Relaxed structures: Pa-3 PtAs2(100) on Fd-3m Si(100)

2 cells of PtAs2(100) on 5 of Si(100), with [01-1] along [01-3]; the film is strained by +1.3% and +1.3% in the plane and −0.4% along its normal. The learned potential PET-MAD placed the film on the substrate, for up to three pairs of terminations. DFT then relaxed up to 6 Å on each side of the interface, with the rest of the substrate held and the rest of the film rigid, and the same atoms of each slab alone.

The interface (64 As, 10 H, 32 Pt and 85 Si atoms), relaxed in r2SCAN+rVV10:
191
Lattice="3.8403 7.6806 0 -7.6806 3.8403 0 0 0 60.48" pbc="T T F"
H -1.918 1.659 6.851
H -5.758 5.5 6.851
H -1.918 5.5 6.851
H 1.923 5.5 6.851
H -1.918 9.34 6.851
H -5.766 3.691 8.001
H -1.926 3.691 8.001
H -5.766 7.531 8.001
H -1.926 7.531 8.001
H 1.915 7.531 8.001
Si -1.92 2.223 8.224
Si -5.761 6.063 8.224
Si -1.92 6.063 8.224
Si 1.92 6.063 8.224
Si -1.92 9.904 8.224
Si -0.001 1.895 9.515
Si -3.842 5.736 9.515
Si -0.001 5.736 9.515
Si -3.842 9.576 9.515
Si -0.001 9.576 9.515
Si -3.84 3.818 10.872
Si 0 3.818 10.872
Si -3.84 7.658 10.872
Si 0 7.658 10.872
Si -3.84 11.498 10.872
Si -5.761 3.842 12.228
Si -1.921 3.842 12.228
Si 1.92 3.842 12.228
Si -1.921 7.683 12.228
Si 1.92 7.683 12.228
Si -1.92 1.92 13.583
Si -5.76 5.76 13.583
Si -1.92 5.76 13.583
Si 1.92 5.76 13.583
Si -1.92 9.601 13.583
Si -3.84 1.92 14.94
Si 0 1.92 14.94
Si -3.84 5.76 14.94
Si 0 5.76 14.94
Si -3.84 9.601 14.94
Si 0 0 16.298
Si -3.84 3.84 16.298
Si 0 3.84 16.298
Si -3.84 7.681 16.298
Si 0 7.681 16.298
Si -5.76 3.84 17.656
Si -1.92 3.84 17.656
Si 1.92 3.84 17.656
Si -1.92 7.681 17.656
Si 1.92 7.681 17.656
Si -1.92 1.92 19.014
Si -5.76 5.76 19.014
Si -1.92 5.76 19.014
Si 1.92 5.76 19.014
Si -1.92 9.601 19.014
Si -3.84 1.92 20.371
Si 0 1.92 20.371
Si -3.84 5.76 20.371
Si 0 5.76 20.371
Si -3.84 9.601 20.371
Si 0 0 21.729
Si -3.84 3.84 21.729
Si 0 3.84 21.729
Si -3.84 7.681 21.729
Si 0 7.681 21.729
Si -5.76 3.84 23.087
Si -1.92 3.84 23.087
Si 1.92 3.84 23.087
Si -1.92 7.681 23.087
Si 1.92 7.681 23.087
Si -1.92 1.92 24.445
Si -5.76 5.76 24.445
Si -1.92 5.76 24.445
Si 1.92 5.76 24.445
Si -1.92 9.601 24.445
Si -3.833 5.841 25.739
Si 0.014 5.713 25.821
Si 0.021 9.526 25.797
Si -3.875 9.704 25.8
Si -0.025 1.915 25.863
Si -3.811 3.875 26.954
Si -3.897 7.782 27.086
Si 0.078 7.583 27.222
Si 0.006 3.825 27.257
Si 3.739 7.707 27.307
Si -5.676 3.89 28.329
Si -1.959 7.711 28.368
Si -2.021 3.861 28.474
Si -5.711 7.567 28.595
Si 1.875 7.647 28.891
Si -2.754 5.842 29.524
Si -1.237 9.661 29.474
Si -5.143 5.609 29.832
Si -2.702 2.084 29.852
Si 2.102 5.446 30.195
As -0.47 0.977 31.338
As 0.04 4.505 31.47
As -2.423 6.778 31.637
As -2.011 10.188 31.603
Pt -1.961 2.864 32.075
Pt -5.776 4.947 32.133
Pt -3.989 8.781 32.142
Pt -0.027 6.822 32.321
As -3.345 4.895 32.82
As 2.416 6.966 32.847
As -5.889 7.336 32.81
As -0.114 9.257 32.828
As -1.021 2.529 34.426
As -6.212 4.024 34.461
As -0.451 5.894 34.547
As -2.968 8.296 34.453
Pt -2.885 5.846 35.145
Pt 0.967 3.924 35.157
Pt 2.888 7.794 35.164
Pt -0.968 9.716 35.151
As -2.804 3.421 35.824
As -5.31 5.795 35.834
As 0.452 7.743 35.834
As -4.734 9.196 35.834
As -0.509 0.991 37.446
As 0.07 4.393 37.443
As -2.43 6.751 37.446
As -1.85 10.153 37.443
Pt -1.923 2.981 38.133
Pt -5.763 4.902 38.132
Pt -0.003 6.822 38.132
Pt -3.844 8.741 38.133
As -3.338 4.971 38.82
As 2.422 6.892 38.82
As -5.835 7.328 38.82
As -0.075 9.248 38.82
As -1.032 2.53 40.428
As -6.217 4.008 40.428
As -0.456 5.928 40.428
As -2.952 8.291 40.428
Pt 0.96 3.941 41.117
Pt -2.881 5.86 41.116
Pt 2.879 7.78 41.116
Pt -0.961 9.701 41.117
As -2.808 3.434 41.807
As -5.308 5.788 41.803
As 0.452 7.708 41.803
As -4.728 9.194 41.807
As -0.509 0.991 43.416
As 0.07 4.393 43.413
As -2.43 6.751 43.416
As -1.85 10.153 43.413
Pt -1.923 2.981 44.103
Pt -5.763 4.902 44.102
Pt -0.003 6.822 44.102
Pt -3.844 8.741 44.103
As -3.338 4.971 44.79
As 2.422 6.892 44.79
As -5.835 7.328 44.79
As -0.075 9.248 44.79
As -1.032 2.53 46.398
As -6.217 4.008 46.398
As -0.456 5.928 46.398
As -2.952 8.291 46.398
Pt 0.96 3.941 47.087
Pt -2.881 5.86 47.086
Pt 2.879 7.78 47.086
Pt -0.961 9.701 47.087
As -2.808 3.434 47.777
As -5.308 5.788 47.773
As 0.452 7.708 47.773
As -4.728 9.194 47.777
As -0.497 1.01 49.39
As 0.051 4.397 49.389
As -2.417 6.771 49.39
As -1.869 10.158 49.389
Pt -1.902 2.978 50.068
Pt -5.762 4.892 50.069
Pt -0.001 6.812 50.069
Pt -3.822 8.738 50.068
As -3.33 4.951 50.69
As 2.431 6.871 50.69
As -5.805 7.326 50.686
As -0.045 9.246 50.686
As -1.013 2.57 52.476
As -6.229 4.033 52.475
As -0.469 5.953 52.475
As -2.933 8.33 52.476
Pt 1.016 3.991 52.897
Pt -2.943 5.871 52.903
Pt 2.818 7.791 52.903
Pt -0.905 9.751 52.897
As -2.933 3.54 53.639
As -5.277 5.961 53.639
As 0.483 7.881 53.639
As -4.853 9.3 53.639

The strained slab of Pa-3 PtAs2(100) alone (64 As and 32 Pt atoms), relaxed in r2SCAN+rVV10:
96
Lattice="3.8403 7.6806 0 -7.6806 3.8403 0 0 0 35.84" pbc="T T F"
As -0.581 1.396 6.894
As -0.189 4.727 6.892
As -2.501 7.156 6.894
As -2.109 10.488 6.892
Pt -1.99 3.234 7.678
Pt -5.924 5.124 7.678
Pt -0.163 7.044 7.678
Pt -3.91 8.995 7.678
As 1.741 3.736 8.074
As -3.449 5.205 8.075
As 2.311 7.125 8.075
As -0.179 9.496 8.074
As -1.063 2.574 9.802
As -6.27 4.037 9.8
As -0.51 5.957 9.8
As -2.983 8.334 9.802
Pt 0.915 4.008 10.452
Pt -2.951 5.918 10.453
Pt 2.809 7.838 10.453
Pt -1.005 9.768 10.452
As -2.878 3.488 11.139
As -5.367 5.86 11.136
As 0.394 7.78 11.136
As -4.798 9.249 11.139
As -0.565 1.04 12.759
As 0.015 4.442 12.756
As -2.485 6.8 12.759
As -1.906 10.202 12.756
Pt -1.979 3.03 13.446
Pt -5.819 4.951 13.445
Pt -0.058 6.871 13.445
Pt -3.899 8.79 13.446
As -3.394 5.02 14.133
As 2.367 6.941 14.133
As -5.89 7.377 14.133
As -0.13 9.297 14.133
As -1.087 2.579 15.742
As -6.272 4.057 15.742
As -0.511 5.977 15.742
As -3.007 8.339 15.742
Pt 0.904 3.99 16.43
Pt -2.937 5.909 16.43
Pt 2.824 7.829 16.43
Pt -1.016 9.75 16.43
As -2.863 3.483 17.121
As -5.364 5.837 17.117
As 0.397 7.757 17.117
As -4.783 9.243 17.121
As -0.565 1.04 18.729
As 0.015 4.442 18.726
As -2.485 6.8 18.729
As -1.906 10.202 18.726
Pt -1.979 3.03 19.416
Pt -5.819 4.951 19.415
Pt -0.058 6.871 19.415
Pt -3.899 8.79 19.416
As -3.394 5.02 20.103
As 2.367 6.941 20.103
As -5.89 7.377 20.103
As -0.13 9.297 20.103
As -1.087 2.579 21.711
As -6.272 4.057 21.712
As -0.511 5.977 21.712
As -3.007 8.339 21.711
Pt 0.904 3.99 22.4
Pt -2.937 5.909 22.399
Pt 2.824 7.829 22.399
Pt -1.016 9.75 22.4
As -2.863 3.483 23.091
As -5.364 5.837 23.086
As 0.397 7.757 23.086
As -4.783 9.243 23.091
As -0.552 1.059 24.703
As -0.004 4.446 24.702
As -2.472 6.82 24.703
As -1.925 10.206 24.702
Pt -1.957 3.027 25.381
Pt -5.817 4.941 25.382
Pt -0.056 6.861 25.382
Pt -3.877 8.787 25.381
As -3.385 5 26.004
As 2.376 6.92 26.004
As -5.86 7.375 26
As -0.1 9.295 26
As -1.068 2.619 27.79
As -6.284 4.082 27.788
As -0.524 6.002 27.788
As -2.988 8.379 27.79
Pt 0.96 4.04 28.211
Pt -2.998 5.92 28.216
Pt 2.762 7.84 28.216
Pt -0.96 9.8 28.211
As -2.988 3.589 28.953
As -5.332 6.01 28.953
As 0.428 7.93 28.953
As -4.908 9.349 28.953
